Relaxed structures: Fddd TiGe2(010) on Fm-3m Au(111)

1 cell of TiGe2(010) on 3 of Au(111), with [10-1] along [1-21]; the film is strained by +0.4% and −0.2% in the plane and +0.3% along its normal. The learned potential PET-MAD placed the film on the substrate, for up to three pairs of terminations. DFT then relaxed up to 6 Å on each side of the interface, with the rest of the substrate held and the rest of the film rigid, and the same atoms of each slab alone.

The strained slab of Fddd TiGe2(010) alone (12 Ge and 6 Ti atoms), relaxed in r2SCAN+rVV10:
18
Lattice="0 5.0357 0 -4.361 -2.5178 0 0 0 25.6" pbc="T T F"
Ge -2.194 3.611 6.85
Ti -4.322 -0.042 7.588
Ge -0.059 4.996 8.033
Ge -2.193 1.276 8.699
Ti -2.171 3.778 9.639
Ge -4.358 -0.012 10.322
Ge 0 5.032 10.98
Ti -2.182 1.258 11.629
Ge -2.182 3.774 12.434
Ge -0.001 2.514 13.172
Ti -0.003 -0.001 13.905
Ge -2.182 1.26 14.622
Ge -2.182 -1.257 15.268
Ti -0.003 2.519 15.941
Ge -0.004 0.001 16.888
Ge -2.187 1.253 17.504
Ti -2.175 3.769 17.99
Ge -0.002 2.492 18.706
